Relaxed surfaces of Mg2GaSbN4 (Pmn21)

Miller indices refer to the conventional cell with roughly a = 6.5 Å, b = 5.9 Å, c = 5.3 Å. A slab's termination, or an adsorbate's site, needn't be the most stable one. Unless it was free, the lattice is the bulk crystal's, which may come from another functional.

A (001) slab (4 Ga, 8 Mg, 16 N and 4 Sb atoms), relaxed in r2SCAN with the first 8 atoms held:
32
Lattice="5.8716 0 0 0 6.55 0 0 0 25.0787" pbc="T T F"
N 2.056 0 12.5
N 2.017 3.275 12.454
N 4.84 1.626 12.579
N 4.84 4.924 12.579
Mg 0.974 1.639 13.147
Mg 0.974 4.911 13.147
Ga 3.889 0 13.174
Sb 3.863 3.275 13.176
N 4.846 1.678 7.421
N 1.988 6.492 7.525
Mg 0.89 1.513 7.834
Sb 3.937 3.447 7.783
Ga 3.688 0.337 7.925
Mg 1.066 4.845 7.893
N 3.909 0.013 9.876
N 3.817 3.315 9.887
N 1.035 1.673 9.976
N 1.001 4.848 9.991
Mg 4.908 1.691 10.403
Sb 2.011 6.534 10.433
Ga 2.016 3.26 10.469
Mg 4.892 4.91 10.466
N 3.805 0.025 15.178
N 3.799 3.29 15.244
N 1.03 1.633 15.323
N 1.033 4.925 15.326
Ga 1.914 3.276 15.475
Mg 4.902 4.956 15.476
Mg 4.897 1.633 15.663
Sb 2.042 0.008 16.183
N 4.884 1.743 17.96
N 4.939 1.837 19.061

A (230) slab (14 Ga, 28 Mg, 56 N and 14 Sb atoms), relaxed in r2SCAN:
112
Lattice="5.3396 0 0 0 22.8916 0 0 0 27.771" pbc="T T F"
N 1.928 0.887 7.189
N 4.748 21.815 7.208
Mg 2.745 21.963 7.258
Ga 0.123 0.637 7.487
N 4.65 1.856 8.681
Sb 2.635 1.897 8.751
Sb 0.006 20.814 8.836
N 2.013 20.905 8.844
N 2.057 3.733 8.895
N 1.932 9.479 8.892
N 4.753 18.935 8.884
Mg 0.065 3.729 8.968
N 4.747 7.529 8.956
Mg 2.733 7.648 8.997
Mg 2.749 19.037 8.983
Ga 0.123 9.258 9.183
N 2.104 0.849 10.435
Sb 2.63 10.52 10.442
N 4.649 10.477 10.374
N 4.656 21.852 10.414
Mg 5.327 0.91 10.51
Mg 2.658 4.711 10.546
N 2.055 12.36 10.539
N 4.756 16.166 10.548
Ga 0.003 18.017 10.495
Ga 2.702 21.885 10.457
N 4.748 4.729 10.625
Sb 0.021 6.622 10.628
N 2.014 6.675 10.64
Mg 0.061 12.366 10.615
N 1.967 18.066 10.558
Mg 2.742 16.2 10.662
N 2.1 9.51 12.149
N 4.689 19.003 12.104
N 2.094 20.946 12.095
Mg 2.651 1.908 12.16
N 4.762 1.945 12.22
Ga 2.687 7.65 12.218
N 4.646 7.621 12.193
Mg 5.326 9.572 12.223
Mg 2.657 13.337 12.199
Sb 0.01 15.293 12.226
Sb 2.7 19.036 12.162
Mg 5.328 20.972 12.158
Ga 0.02 3.822 12.272
N 1.965 3.855 12.298
N 4.75 13.379 12.26
N 2.004 15.3 12.299
N 4.683 4.781 13.832
N 4.635 16.221 13.827
N 2.086 18.119 13.836
Mg 2.66 21.967 13.836
Sb 0.018 1.014 13.9
N 2.013 1.042 13.939
Sb 2.688 4.809 13.871
N 2.096 6.728 13.871
Mg 5.33 6.748 13.935
Mg 2.648 10.555 13.871
N 4.755 10.596 13.935
Ga 0.025 12.484 13.899
N 1.965 12.494 13.944
Ga 2.695 16.231 13.872
Mg 5.318 18.16 13.899
N 4.766 21.987 13.9
Ga 2.69 2.001 15.499
N 4.634 1.969 15.473
Sb 2.679 13.422 15.545
N 4.673 13.415 15.472
N 2.08 15.336 15.511
Mg 2.656 19.143 15.548
N 2.092 3.878 15.551
Mg 5.321 3.915 15.611
Mg 2.658 7.743 15.613
Sb 0.03 9.679 15.609
Mg 5.327 15.378 15.572
N 4.77 19.205 15.622
Ga 0.017 21.065 15.553
N 1.976 21.093 15.578
N 4.764 7.769 15.676
N 2.019 9.712 15.667
N 2.078 1.095 17.146
Mg 0.072 12.515 17.109
N 4.684 22.04 17.131
Sb 2.691 22.093 17.142
Mg 5.328 1.112 17.225
N 4.636 10.649 17.213
N 2.086 12.549 17.223
Mg 2.731 16.349 17.156
N 4.725 16.355 17.232
Mg 2.657 4.914 17.261
N 4.774 4.974 17.336
Ga 0.032 6.829 17.314
Ga 2.672 10.698 17.276
Sb 5.3 18.195 17.329
N 1.986 6.863 17.357
N 1.979 18.238 17.397
Ga 2.793 19.457 18.588
Mg 2.735 2.094 18.803
Mg 0.079 9.678 18.788
Mg 0.063 21.067 18.774
N 2.077 21.186 18.815
N 4.726 2.09 18.876
N 4.683 7.81 18.927
Sb 2.676 7.901 18.935
N 2.083 9.78 18.887
N 4.601 19.236 18.879
Sb 5.304 3.926 19.02
N 1.98 3.968 19.09
Ga 2.793 5.186 20.284
Mg 0.075 6.752 20.513
N 4.598 4.936 20.582
N 2.078 6.9 20.563
